Relaxed crystal structures

Li4CoMn3O8 (C2/m), relaxed in r2SCAN+U:
{"group": "C2/m", "cell": {"a": 10.098, "b": 6.004, "c": 5, "beta": 106.25}, "sites": [["Li", "4g", 0, 0.2681, 0], ["Li", "4i", 0.2646, 0, 0.021], ["Co", "2c", 0, 0, 0.5], ["Mn", "2d", 0, 0.5, 0.5], ["Mn", "4f", 0.25, 0.25, 0.5], ["O", "4i", 0.1465, 0, 0.287], ["O", "4i", 0.3869, 0, 0.7472], ["O", "8j", 0.1171, 0.2705, 0.7166]]}

Li3Co2RuO6 (C2/m), relaxed in r2SCAN+U:
{"group": "C2/m", "cell": {"a": 5.181, "b": 8.958, "c": 5.084, "beta": 110.04}, "sites": [["Ru", "2a", 0, 0, 0], ["Co", "4g", 0, 0.3329, 0], ["Li", "2d", 0, 0.5, 0.5], ["Li", "4h", 0, 0.1645, 0.5], ["O", "4i", 0.7618, 0, 0.2288], ["O", "8j", 0.235, 0.1574, 0.2342]]}

CoFeCrO4 (Imma), relaxed in r2SCAN+U:
{"group": "Imma", "cell": {"a": 5.947, "b": 5.918, "c": 8.418}, "sites": [["Co", "4e", 0, 0.25, 0.126], ["Cr", "4b", 0, 0, 0.5], ["Fe", "4d", 0.25, 0.25, 0.75], ["O", "8h", 0, 0.9811, 0.2631], ["O", "8i", 0.2732, 0.25, 0.9906]]}

CoFe4AlO8 (P-1), relaxed in r2SCAN+U:
{"group": "P-1", "cell": {"a": 5.905, "b": 5.925, "c": 5.97, "alpha": 58.87, "beta": 59.26, "gamma": 59.44}, "sites": [["Fe", "2i", 0.1215, 0.1321, 0.1304], ["Al", "1h", 0.5, 0.5, 0.5], ["Fe", "1g", 0, 0.5, 0.5], ["Fe", "1f", 0.5, 0, 0.5], ["Co", "1e", 0.5, 0.5, 0], ["O", "2i", 0.2415, 0.266, 0.2568], ["O", "2i", 0.7229, 0.2674, 0.2744], ["O", "2i", 0.2615, 0.7283, 0.2724], ["O", "2i", 0.2577, 0.2736, 0.7315]]}
